Relaxed structures from a DFT study of these cases:
- MoO2Br2 adsorbed on a full inhibitor layer of acetic acid (bound by AcOH + OH* → C2H3O2* + H2O; 5.4 per nm²) on amorphous Al2O3 with 7.2 OH per nm²
- the reaction [C2H3O2]* + MoO2Br2 → Br* + [C2H3O2]MoO2Br* at a full inhibitor layer of acetic acid (bound by AcOH + OH* → C2H3O2* + H2O; 5.4 per nm²) on amorphous Al2O3 with 7.2 OH per nm²
- the reaction O-H* + MoO2Br2 → O-MoO2Br* + HBr at a full inhibitor layer of acetic acid (bound by AcOH + OH* → C2H3O2* + H2O; 5.4 per nm²) on amorphous Al2O3 with 7.2 OH per nm²
- MoO2Br2 adsorbed on a full inhibitor layer of acetic acid (bound by AcOH + OH* → C2H3O2* + H2O; 5.4 per nm²), less one molecule per cell, on amorphous Al2O3 with 7.2 OH per nm²
- the reaction O-H* + MoO2Br2 → O-MoO2Br* + HBr at a full inhibitor layer of acetic acid (bound by AcOH + OH* → C2H3O2* + H2O; 5.4 per nm²), less one molecule per cell, on amorphous Al2O3 with 7.2 OH per nm²
- the reaction [C2H3O2]* + MoO2Br2 → Br* + [C2H3O2]MoO2Br* at a full inhibitor layer of acetic acid (bound by AcOH + OH* → C2H3O2* + H2O; 5.4 per nm²), less one molecule per cell, on amorphous Al2O3 with 7.2 OH per nm²
- the reaction MoO2Br2 → MoO2Br* + Br* at a full inhibitor layer of acetic acid (bound by AcOH + OH* → C2H3O2* + H2O; 5.4 per nm²), less one molecule per cell, on amorphous Al2O3 with 7.2 OH per nm²

They can include metastable forms and reference structures, such as a clean host or a free molecule. Learned potentials proposed many of the starting structures, and made any amorphous part.

A slab (Al36C10H24O66), relaxed in r2SCAN+rVV10 with the first 52 atoms held:
136
Lattice="10.3634 0 0 -0.0736 10.699 0 0 0 27.5" pbc="T T F"
H 0.559 4.656 6
H 9.607 0.713 6.199
H 5.632 10.403 6.731
O 0.467 5.129 6.829
O 9.748 10.666 6.761
H 9.216 6.821 7.071
O 5.081 10.394 7.52
H 5.85 3.325 7.611
H 1.074 0.032 7.696
O 8.667 6.339 7.703
O 9.895 2.857 7.856
O 7.309 9.059 7.923
O 7.394 1.112 8.008
O 5.21 2.731 8.013
O 2.407 3.369 8.13
Al 9.449 4.684 8.081
Al 1.776 5.05 8.104
O 2.843 6.349 8.106
Al 8.641 10.293 8.097
O 1.708 0.529 8.281
Al 1.059 2.227 8.485
Al 5.694 1.061 8.626
O 7.882 4.029 8.639
O 9.609 8.793 8.656
Al 8.473 2.212 8.85
Al 5.698 9.097 8.78
Al 8.071 7.672 8.858
O 3.776 9.044 9.201
Al 3.864 3.176 9.336
O 0.419 4.942 9.326
O 9.387 0.712 9.424
Al 3.141 7.388 9.432
O 4.031 1.361 9.509
O 6.329 7.542 9.528
Al 2.936 10.63 9.5
O 5.972 10.427 9.972
Al 6.879 4.149 10.114
O 0.801 2.328 10.245
O 5.134 4.168 10.174
Al 10.305 8.272 10.16
O 1.593 7.613 10.329
O 9.011 7.104 10.36
O 7.605 2.534 10.503
O 2.728 4.054 10.619
Al 0.226 0.58 10.739
O 4.096 6.629 10.674
Al 0.954 4.024 10.781
O 1.936 10.629 10.955
O 7.274 5.504 11.122
Al 5.875 6.843 11.183
O 9.971 9.604 11.252
Al 4.009 4.947 11.604
Al 5.891 10.173 11.639
Al 8.894 5.905 11.676
O 10.04 4.509 11.927
Al 8.072 1.853 12.103
Al 1.974 7.305 12.102
O 6.373 8.491 12.13
O 9.758 1.27 12.287
O 2.432 5.661 12.543
O 4.415 10.594 12.526
O 6.85 0.665 12.574
O 5.271 5.946 12.617
O 0.295 7.473 12.733
Al 2.563 10.403 12.673
O 4.532 3.626 12.794
Al 10.046 9.135 12.922
O 2.875 8.534 13.035
O 2.346 1.439 13.224
O 7.723 3.203 13.208
O 8.566 5.905 13.42
O 0.893 10.187 13.561
Al 3.522 2.573 13.768
Al 6.07 3.456 13.762
Al 9.464 4.287 13.789
Al 0.474 1.181 13.858
Al 6.905 8.554 13.853
O 8.688 8.583 13.931
Al 5.443 0.368 14.031
O 0.194 2.894 14.339
Al 2.106 5.393 14.261
Al 5.081 6.121 14.307
Al 9.657 6.952 14.424
O 5.128 2.034 14.51
O 0.406 5.514 14.59
H 1.531 3.324 14.664
O 2.511 3.714 14.7
O 5.486 7.794 14.652
Al 3.634 8.327 14.692
O 6.689 10.09 14.749
O 3.42 6.422 14.867
O 6.084 4.819 14.969
O 4.02 10.131 14.98
O 9.338 0.914 15.175
H 3.302 10.601 15.445
O 8.694 4.003 15.505
O 0.453 8.005 15.451
O 1.764 0.994 15.744
O 8.323 6.72 15.812
Al 8.028 10.559 15.783
Al 9.599 2.542 15.947
Al 7.519 5.145 16.022
O 2.496 8.47 16.14
C 1.332 8.008 16.346
H 8.268 7.476 16.43
C 1.678 1.694 16.778
O 8.367 9.187 16.903
O 7.11 0.822 16.977
O 0.712 2.502 17.004
O 8.547 2.427 17.518
H 3.5 0.893 17.595
O 6.751 5.079 17.623
H 0.111 6.902 17.728
C 1.042 7.464 17.707
C 2.752 1.649 17.822
C 7.538 1.734 17.76
H 3.224 2.633 17.865
H 1.871 6.825 18.012
C 8.887 9.535 18.08
O 9.617 10.501 18.203
H 0.998 8.297 18.413
H 5.851 2.525 18.735
C 7.475 5.315 18.698
O 8.687 5.461 18.666
H 2.297 1.459 18.794
C 6.758 1.981 19.008
H 8.72 7.633 19.062
C 8.454 8.678 19.23
H 7.364 8.724 19.304
H 6.456 1.034 19.452
H 7.338 2.574 19.71
H 5.838 4.75 19.981
C 6.673 5.448 19.965
H 6.251 6.456 19.99
H 8.905 9.033 20.153
H 7.312 5.317 20.834

A slab (Al36Br2C10H24MoO68), relaxed in r2SCAN+rVV10 with the first 52 atoms held:
141
Lattice="10.3634 0 0 -0.0736 10.699 0 0 0 30" pbc="T T F"
H 0.559 4.656 6
H 9.607 0.713 6.199
H 5.632 10.403 6.731
O 0.467 5.129 6.829
O 9.748 10.666 6.761
H 9.216 6.821 7.071
O 5.081 10.394 7.52
H 5.85 3.325 7.611
H 1.074 0.032 7.696
O 8.667 6.339 7.703
O 9.895 2.857 7.856
O 7.309 9.059 7.923
O 7.394 1.112 8.008
O 5.21 2.731 8.013
O 2.407 3.369 8.13
Al 9.449 4.684 8.081
Al 1.776 5.05 8.104
O 2.843 6.349 8.106
Al 8.641 10.293 8.097
O 1.708 0.529 8.281
Al 1.059 2.227 8.485
Al 5.694 1.061 8.626
O 7.882 4.029 8.639
O 9.609 8.793 8.656
Al 8.473 2.212 8.85
Al 5.698 9.097 8.78
Al 8.071 7.672 8.858
O 3.776 9.044 9.201
Al 3.864 3.176 9.336
O 0.419 4.942 9.326
O 9.387 0.712 9.424
Al 3.141 7.388 9.432
O 4.031 1.361 9.509
O 6.329 7.542 9.528
Al 2.936 10.63 9.5
O 5.972 10.427 9.972
Al 6.879 4.149 10.114
O 0.801 2.328 10.245
O 5.134 4.168 10.174
Al 10.305 8.272 10.16
O 1.593 7.613 10.329
O 9.011 7.104 10.36
O 7.605 2.534 10.503
O 2.728 4.054 10.619
Al 0.226 0.58 10.739
O 4.096 6.629 10.674
Al 0.954 4.024 10.781
O 1.936 10.629 10.955
O 7.274 5.504 11.122
Al 5.875 6.843 11.183
O 9.971 9.604 11.252
Al 4.009 4.947 11.604
Al 8.902 5.91 11.685
Al 5.859 10.121 11.651
O 10.062 4.517 11.935
Al 8.119 1.902 12.059
Al 2.014 7.359 12.106
O 9.778 1.318 12.234
O 6.369 8.473 12.175
O 6.986 0.612 12.47
O 2.519 5.73 12.609
O 5.306 5.925 12.62
Al 2.567 10.381 12.663
O 4.496 3.605 12.842
O 0.307 7.46 12.758
O 2.885 8.66 12.776
O 4.536 10.636 12.799
Al 10.089 9.118 12.931
O 2.359 1.445 13.226
O 7.723 3.198 13.175
O 8.601 5.894 13.433
O 0.877 10.231 13.58
Al 0.477 1.236 13.707
Al 6.088 3.554 13.714
Al 9.561 4.322 13.807
Al 5.877 0.585 13.889
Al 3.566 2.503 13.946
Al 6.93 8.568 13.899
O 8.711 8.592 13.959
O 0.256 2.899 14.313
Al 2.205 5.467 14.318
Al 5.142 6.147 14.3
O 5.326 2.086 14.521
Al 9.663 6.946 14.451
O 0.477 5.54 14.613
H 1.648 3.383 14.747
O 2.582 3.785 14.742
O 5.677 7.732 14.832
O 6.81 10.148 14.776
O 6.141 4.841 14.96
O 3.561 6.385 15.077
O 9.5 0.896 15.163
H 3.664 10.074 15.176
O 8.755 3.966 15.484
O 0.358 8.027 15.525
O 3.011 1.405 15.702
Al 8.242 10.472 15.786
Al 9.697 2.536 15.913
O 8.375 6.629 15.869
Al 4.14 7.981 15.916
O 4.25 9.906 15.93
Al 7.548 5.064 16.047
O 2.385 8.392 16.213
C 1.285 7.78 16.33
H 8.295 7.387 16.479
O 0.903 2.595 16.85
O 8.546 9.085 16.887
O 7.455 0.708 17.078
Mo 3.646 0.784 17.185
H 1.964 6.114 17.446
H 0.173 6.284 17.413
C 1.122 6.811 17.455
O 5.065 1.565 17.555
O 8.845 2.356 17.569
O 6.897 4.681 17.647
C 7.951 1.539 17.898
C 1.436 2.709 17.975
Br 5.066 7.349 17.951
C 9.177 9.408 18.011
O 9.913 10.382 18.07
O 2.523 2.095 18.258
H 1.206 7.372 18.39
H 0.086 4.209 18.713
C 7.515 5.007 18.75
O 8.678 5.392 18.778
H 9.004 7.484 18.956
Br 2.949 9.917 18.954
C 0.875 3.551 19.063
C 8.86 8.54 19.184
C 7.44 1.556 19.297
H 6.659 2.315 19.36
H 7.797 8.655 19.414
H 6.997 0.597 19.554
H 1.679 4.101 19.551
H 0.454 2.868 19.806
H 5.736 4.424 19.833
H 8.242 1.822 19.981
C 6.689 4.918 20.005
H 9.463 8.833 20.04
H 6.494 5.937 20.344
H 7.258 4.418 20.789

A slab (Al36Br2C10H24MoO68), relaxed in r2SCAN+rVV10 with the first 52 atoms held:
141
Lattice="10.3634 0 0 -0.0736 10.699 0 0 0 30" pbc="T T F"
H 0.559 4.656 6
H 9.607 0.713 6.199
H 5.632 10.403 6.731
O 0.467 5.129 6.829
O 9.748 10.666 6.761
H 9.216 6.821 7.071
O 5.081 10.394 7.52
H 5.85 3.325 7.611
H 1.074 0.032 7.696
O 8.667 6.339 7.703
O 9.895 2.857 7.856
O 7.309 9.059 7.923
O 7.394 1.112 8.008
O 5.21 2.731 8.013
O 2.407 3.369 8.13
Al 9.449 4.684 8.081
Al 1.776 5.05 8.104
O 2.843 6.349 8.106
Al 8.641 10.293 8.097
O 1.708 0.529 8.281
Al 1.059 2.227 8.485
Al 5.694 1.061 8.626
O 7.882 4.029 8.639
O 9.609 8.793 8.656
Al 8.473 2.212 8.85
Al 5.698 9.097 8.78
Al 8.071 7.672 8.858
O 3.776 9.044 9.201
Al 3.864 3.176 9.336
O 0.419 4.942 9.326
O 9.387 0.712 9.424
Al 3.141 7.388 9.432
O 4.031 1.361 9.509
O 6.329 7.542 9.528
Al 2.936 10.63 9.5
O 5.972 10.427 9.972
Al 6.879 4.149 10.114
O 0.801 2.328 10.245
O 5.134 4.168 10.174
Al 10.305 8.272 10.16
O 1.593 7.613 10.329
O 9.011 7.104 10.36
O 7.605 2.534 10.503
O 2.728 4.054 10.619
Al 0.226 0.58 10.739
O 4.096 6.629 10.674
Al 0.954 4.024 10.781
O 1.936 10.629 10.955
O 7.274 5.504 11.122
Al 5.875 6.843 11.183
O 9.971 9.604 11.252
Al 4.009 4.947 11.604
Al 5.916 10.137 11.641
Al 8.892 5.913 11.691
O 10.059 4.539 11.92
Al 8.123 1.906 12.074
Al 1.939 7.27 12.055
O 9.781 1.295 12.246
O 6.372 8.476 12.16
O 6.968 0.63 12.492
O 2.484 5.711 12.585
O 5.279 5.96 12.612
O 0.339 7.496 12.747
O 2.9 8.627 12.719
Al 2.576 10.506 12.698
O 4.512 10.562 12.731
H 3.846 8.464 12.822
O 4.482 3.656 12.908
Al 10.073 9.128 12.934
O 7.772 3.262 13.136
O 2.404 1.458 13.398
O 8.589 5.945 13.428
O 0.914 10.222 13.526
Al 6.126 3.564 13.704
Al 0.437 1.222 13.779
Al 9.497 4.317 13.807
Al 5.806 0.516 13.914
Al 6.952 8.534 13.907
O 8.736 8.578 13.973
Al 3.608 2.563 14.123
O 0.196 2.899 14.304
Al 2.138 5.499 14.316
Al 5.115 6.133 14.308
O 5.437 2.085 14.446
Al 9.644 6.95 14.529
O 0.418 5.533 14.596
O 5.631 7.741 14.739
H 1.615 3.422 14.799
O 2.526 3.85 14.752
O 6.784 10.105 14.756
O 6.127 4.846 14.959
O 3.494 6.472 14.963
O 9.427 0.901 15.161
O 8.704 3.991 15.485
O 0.505 7.936 15.54
O 4.021 9.834 15.706
Al 8.13 10.546 15.837
O 3.515 1.787 15.883
Al 9.656 2.56 15.932
O 8.326 6.652 15.897
Al 4.06 8.026 15.87
Al 7.502 5.07 16.101
O 1.436 10.632 16.398
H 8.184 7.425 16.481
C 1.183 7.757 16.593
Mo 3.103 0.335 16.746
O 2.398 8.081 16.66
O 0.832 2.658 16.834
O 8.378 9.144 16.924
O 7.206 0.864 16.954
O 8.718 2.37 17.538
O 6.837 4.601 17.669
H 9.985 6.737 17.694
Br 5.204 7.247 17.744
C 7.713 1.673 17.805
C 0.609 7.16 17.83
C 1.33 2.537 18.004
O 2.297 1.777 18.232
H 1.298 6.392 18.186
C 8.76 9.486 18.161
O 9.437 10.481 18.35
H 0.597 7.934 18.602
H 0.096 4.108 18.819
C 7.407 4.982 18.787
O 8.559 5.395 18.83
Br 3.992 10.312 18.896
H 6.051 2.135 19.013
C 7.069 1.765 19.138
C 0.775 3.325 19.145
H 8.37 7.567 19.061
C 8.232 8.629 19.262
H 7.152 8.797 19.323
H 6.989 0.763 19.561
H 1.593 3.724 19.743
H 7.636 2.413 19.798
H 0.221 2.627 19.778
H 5.64 4.348 19.86
C 6.539 4.937 20.013
H 6.239 5.965 20.229
H 8.709 8.902 20.2
H 7.112 4.577 20.866

A slab (Al36C10H24O66), relaxed in r2SCAN+rVV10 with the first 52 atoms held:
136
Lattice="10.3634 0 0 -0.0736 10.699 0 0 0 27.5" pbc="T T F"
H 0.559 4.656 6
H 9.607 0.713 6.199
H 5.632 10.403 6.731
O 0.467 5.129 6.829
O 9.748 10.666 6.761
H 9.216 6.821 7.071
O 5.081 10.394 7.52
H 5.85 3.325 7.611
H 1.074 0.032 7.696
O 8.667 6.339 7.703
O 9.895 2.857 7.856
O 7.309 9.059 7.923
O 7.394 1.112 8.008
O 5.21 2.731 8.013
O 2.407 3.369 8.13
Al 9.449 4.684 8.081
Al 1.776 5.05 8.104
O 2.843 6.349 8.106
Al 8.641 10.293 8.097
O 1.708 0.529 8.281
Al 1.059 2.227 8.485
Al 5.694 1.061 8.626
O 7.882 4.029 8.639
O 9.609 8.793 8.656
Al 8.473 2.212 8.85
Al 5.698 9.097 8.78
Al 8.071 7.672 8.858
O 3.776 9.044 9.201
Al 3.864 3.176 9.336
O 0.419 4.942 9.326
O 9.387 0.712 9.424
Al 3.141 7.388 9.432
O 4.031 1.361 9.509
O 6.329 7.542 9.528
Al 2.936 10.63 9.5
O 5.972 10.427 9.972
Al 6.879 4.149 10.114
O 0.801 2.328 10.245
O 5.134 4.168 10.174
Al 10.305 8.272 10.16
O 1.593 7.613 10.329
O 9.011 7.104 10.36
O 7.605 2.534 10.503
O 2.728 4.054 10.619
Al 0.226 0.58 10.739
O 4.096 6.629 10.674
Al 0.954 4.024 10.781
O 1.936 10.629 10.955
O 7.274 5.504 11.122
Al 5.875 6.843 11.183
O 9.971 9.604 11.252
Al 4.009 4.947 11.604
Al 8.88 5.906 11.682
Al 5.937 10.227 11.663
O 10.051 4.547 11.907
Al 8.095 1.866 12.083
Al 1.93 7.209 12.059
O 9.782 1.283 12.231
O 6.305 8.495 12.194
O 7.03 0.591 12.519
H 3.87 8.458 12.464
O 4.441 10.651 12.534
O 2.454 5.623 12.594
O 5.249 5.99 12.622
O 2.945 8.537 12.744
Al 2.593 10.479 12.717
O 4.54 3.638 12.831
O 0.355 7.514 12.792
Al 10.07 9.162 12.929
O 7.732 3.207 13.184
O 2.351 1.475 13.363
O 8.619 5.951 13.43
O 0.933 10.219 13.539
Al 0.443 1.248 13.73
Al 6.096 3.394 13.788
Al 9.508 4.31 13.786
Al 3.559 2.6 13.861
Al 6.941 8.584 13.907
O 8.74 8.617 13.979
Al 5.28 0.24 14.225
O 0.181 2.914 14.218
Al 2.156 5.391 14.343
Al 5.139 6.106 14.323
O 5.15 1.981 14.52
Al 9.738 6.97 14.474
O 0.453 5.516 14.606
O 5.654 7.713 14.836
O 6.725 10.137 14.769
O 2.76 3.802 14.904
O 6.139 4.794 14.949
O 3.475 6.503 14.867
O 3.957 9.967 14.945
O 9.559 0.904 15.204
Al 3.831 8.286 15.214
O 8.741 4.004 15.497
O 0.683 7.961 15.483
H 2.117 3.457 15.606
Al 8.133 10.622 15.735
Al 9.8 2.619 15.894
O 8.451 6.704 15.867
Al 7.57 5.148 16.008
H 8.292 7.506 16.404
C 1.38 7.89 16.534
O 2.599 8.267 16.549
O 1.023 2.953 16.7
O 8.386 9.225 16.85
O 7.286 0.978 16.893
O 8.87 2.404 17.514
O 6.769 5.099 17.583
C 7.812 1.78 17.739
H 10.229 6.886 17.675
O 2.295 4.36 17.84
C 0.836 7.354 17.812
C 1.461 3.477 17.853
C 8.703 9.48 18.12
H 1.539 6.619 18.206
O 9.408 10.417 18.438
H 0.77 8.173 18.532
C 7.397 5.203 18.737
H 6.114 2.411 18.813
O 8.614 5.237 18.836
H 7.015 8.464 18.923
H 0.608 1.87 19.015
C 7.09 1.97 19.027
H 8.509 7.535 18.988
C 0.891 2.915 19.121
C 8.089 8.535 19.109
H -0.009 3.486 19.358
H 6.913 0.996 19.483
H 7.657 2.608 19.699
H 5.605 4.665 19.797
H 1.612 3.056 19.923
C 6.472 5.312 19.918
H 6.094 6.336 19.963
H 8.278 8.879 20.122
H 7.003 5.096 20.842

A slab (Al36C10H24O66), relaxed in r2SCAN+rVV10 with the first 52 atoms held:
136
Lattice="10.3634 0 0 -0.0736 10.699 0 0 0 27.5" pbc="T T F"
H 0.559 4.656 6
H 9.607 0.713 6.199
H 5.632 10.403 6.731
O 0.467 5.129 6.829
O 9.748 10.666 6.761
H 9.216 6.821 7.071
O 5.081 10.394 7.52
H 5.85 3.325 7.611
H 1.074 0.032 7.696
O 8.667 6.339 7.703
O 9.895 2.857 7.856
O 7.309 9.059 7.923
O 7.394 1.112 8.008
O 5.21 2.731 8.013
O 2.407 3.369 8.13
Al 9.449 4.684 8.081
Al 1.776 5.05 8.104
O 2.843 6.349 8.106
Al 8.641 10.293 8.097
O 1.708 0.529 8.281
Al 1.059 2.227 8.485
Al 5.694 1.061 8.626
O 7.882 4.029 8.639
O 9.609 8.793 8.656
Al 8.473 2.212 8.85
Al 5.698 9.097 8.78
Al 8.071 7.672 8.858
O 3.776 9.044 9.201
Al 3.864 3.176 9.336
O 0.419 4.942 9.326
O 9.387 0.712 9.424
Al 3.141 7.388 9.432
O 4.031 1.361 9.509
O 6.329 7.542 9.528
Al 2.936 10.63 9.5
O 5.972 10.427 9.972
Al 6.879 4.149 10.114
O 0.801 2.328 10.245
O 5.134 4.168 10.174
Al 10.305 8.272 10.16
O 1.593 7.613 10.329
O 9.011 7.104 10.36
O 7.605 2.534 10.503
O 2.728 4.054 10.619
Al 0.226 0.58 10.739
O 4.096 6.629 10.674
Al 0.954 4.024 10.781
O 1.936 10.629 10.955
O 7.274 5.504 11.122
Al 5.875 6.843 11.183
O 9.971 9.604 11.252
Al 4.009 4.947 11.604
Al 5.886 10.166 11.631
Al 8.893 5.909 11.696
O 10.038 4.503 11.93
Al 8.063 1.848 12.088
Al 1.974 7.297 12.096
O 6.388 8.502 12.123
O 9.748 1.267 12.274
O 2.428 5.657 12.537
O 4.405 10.597 12.5
O 6.841 0.667 12.556
O 5.261 5.954 12.639
O 4.54 3.593 12.738
O 0.295 7.455 12.734
Al 2.561 10.387 12.674
Al 10.037 9.108 12.921
O 2.867 8.538 13.019
O 2.328 1.421 13.235
O 7.739 3.183 13.203
O 8.571 5.88 13.451
O 0.876 10.173 13.573
Al 3.522 2.568 13.731
Al 6.068 3.437 13.711
Al 0.457 1.175 13.789
Al 9.484 4.268 13.796
O 8.684 8.549 13.927
Al 6.913 8.591 13.854
Al 5.422 0.376 14
O 0.246 2.875 14.32
Al 2.122 5.414 14.264
Al 5.118 6.137 14.361
O 5.114 2.033 14.48
Al 9.663 6.935 14.466
H 1.563 3.332 14.613
O 0.419 5.495 14.596
O 5.491 7.839 14.614
O 2.541 3.727 14.66
Al 3.637 8.318 14.671
O 6.694 10.149 14.738
O 6.116 4.771 14.909
O 3.431 6.443 14.853
O 4.027 10.135 14.949
O 9.436 0.902 15.223
O 8.733 3.915 15.53
O 0.413 7.989 15.524
H 3.362 10.619 15.483
Al 8.032 0.044 15.782
O 2.007 1.034 15.904
O 8.4 6.622 15.87
Al 9.753 2.537 15.971
Al 7.529 5.067 15.971
O 2.483 8.547 16.087
C 1.263 8.366 16.366
H 8.497 7.077 16.732
O 7.081 1.24 16.807
C 1.96 1.937 16.762
O 0.912 2.652 16.965
O 8.262 9.5 16.99
O 5.414 6.35 17.084
H 5.565 9.276 17.123
H 4.025 1.695 17.291
C 3.152 2.258 17.617
O 8.848 2.297 17.629
H 3.353 3.329 17.555
O 6.952 4.844 17.647
C 7.67 1.889 17.741
C 0.843 8.676 17.766
C 7.517 8.786 17.802
H 0.514 9.719 17.778
C 5.937 5.628 17.929
H -0.007 8.07 18.072
C 6.113 9.25 18.069
O 7.957 7.753 18.296
H 1.689 8.568 18.442
H 6.105 10.263 18.468
H 2.919 2.026 18.659
H 5.619 8.564 18.749
H 5.874 2.129 18.87
C 6.949 2.108 19.029
C 5.48 5.592 19.356
H 7.299 3.023 19.494
H 4.577 6.184 19.482
H 7.185 1.266 19.687
H 5.302 4.564 19.672
H 6.282 5.995 19.977

A slab (Al36Br2C10H24MoO68), relaxed in r2SCAN+rVV10 with the first 52 atoms held:
141
Lattice="10.3634 0 0 -0.0736 10.699 0 0 0 30" pbc="T T F"
H 0.559 4.656 6
H 9.607 0.713 6.199
H 5.632 10.403 6.731
O 0.467 5.129 6.829
O 9.748 10.666 6.761
H 9.216 6.821 7.071
O 5.081 10.394 7.52
H 5.85 3.325 7.611
H 1.074 0.032 7.696
O 8.667 6.339 7.703
O 9.895 2.857 7.856
O 7.309 9.059 7.923
O 7.394 1.112 8.008
O 5.21 2.731 8.013
O 2.407 3.369 8.13
Al 9.449 4.684 8.081
Al 1.776 5.05 8.104
O 2.843 6.349 8.106
Al 8.641 10.293 8.097
O 1.708 0.529 8.281
Al 1.059 2.227 8.485
Al 5.694 1.061 8.626
O 7.882 4.029 8.639
O 9.609 8.793 8.656
Al 8.473 2.212 8.85
Al 5.698 9.097 8.78
Al 8.071 7.672 8.858
O 3.776 9.044 9.201
Al 3.864 3.176 9.336
O 0.419 4.942 9.326
O 9.387 0.712 9.424
Al 3.141 7.388 9.432
O 4.031 1.361 9.509
O 6.329 7.542 9.528
Al 2.936 10.63 9.5
O 5.972 10.427 9.972
Al 6.879 4.149 10.114
O 0.801 2.328 10.245
O 5.134 4.168 10.174
Al 10.305 8.272 10.16
O 1.593 7.613 10.329
O 9.011 7.104 10.36
O 7.605 2.534 10.503
O 2.728 4.054 10.619
Al 0.226 0.58 10.739
O 4.096 6.629 10.674
Al 0.954 4.024 10.781
O 1.936 10.629 10.955
O 7.274 5.504 11.122
Al 5.875 6.843 11.183
O 9.971 9.604 11.252
Al 4.009 4.947 11.604
Al 5.884 10.16 11.632
Al 8.896 5.909 11.694
O 10.034 4.491 11.931
Al 8.055 1.846 12.083
Al 1.975 7.298 12.096
O 6.396 8.498 12.122
O 9.747 1.284 12.273
O 2.427 5.655 12.534
O 4.407 10.603 12.505
O 6.854 0.649 12.562
O 5.259 5.946 12.631
O 4.538 3.586 12.74
O 0.288 7.442 12.715
Al 2.559 10.387 12.682
Al 10.041 9.095 12.92
O 2.857 8.543 13.028
O 7.733 3.188 13.185
O 2.327 1.408 13.302
O 8.56 5.879 13.443
O 0.859 10.181 13.57
Al 3.542 2.558 13.75
Al 6.069 3.446 13.716
Al 0.432 1.18 13.787
Al 9.46 4.26 13.791
O 8.695 8.546 13.94
Al 6.919 8.578 13.857
Al 5.448 0.366 14.01
Al 2.112 5.405 14.258
Al 5.098 6.14 14.347
O 0.238 2.866 14.379
O 5.14 2.027 14.48
Al 9.654 6.917 14.471
O 0.403 5.468 14.574
O 5.481 7.838 14.59
H 1.634 3.318 14.708
O 2.573 3.729 14.669
Al 3.644 8.326 14.683
O 3.415 6.445 14.847
O 6.721 10.132 14.754
O 6.084 4.782 14.914
O 4.05 10.129 14.954
O 9.443 0.911 15.243
H 3.362 10.632 15.445
O 8.635 3.889 15.504
O 0.489 7.945 15.464
Al 8.006 10.681 15.798
O 8.415 6.612 15.861
Al 9.695 2.571 15.964
Al 7.491 5.096 15.976
O 2.076 0.84 16.067
O 2.514 8.515 16.132
C 1.327 8.145 16.379
H 8.51 7.062 16.741
O 7.085 1.181 16.804
O 8.36 9.469 17.009
O 5.54 6.496 17.089
C 1.973 0.719 17.287
Br 0.958 3.779 17.455
H 3.975 0.033 17.561
O 8.835 2.205 17.672
O 6.944 4.878 17.66
C 7.613 1.829 17.755
C 0.936 7.99 17.81
O 0.809 0.858 17.87
C 5.991 5.737 17.945
H 0.333 7.093 17.941
C 7.824 8.786 17.99
H 0.303 8.835 18.09
C 3.148 0.407 18.16
O 8.194 7.643 18.231
H 6.113 10.061 18.244
H 1.817 7.962 18.446
H 3.446 1.33 18.663
H 5.784 1.891 18.822
C 6.781 9.443 18.841
H 2.805 10.393 18.937
C 6.83 2.143 18.971
H 6.963 3.194 19.21
Mo 0.199 1.983 19.436
C 5.516 5.723 19.363
H 6.221 8.683 19.377
H 4.747 6.475 19.516
H 5.112 4.739 19.608
H 7.292 10.082 19.565
H 7.242 1.569 19.803
O 9.516 0.795 20.037
H 6.366 5.902 20.023
O 1.614 1.88 20.334
Br 9.554 3.99 20.447
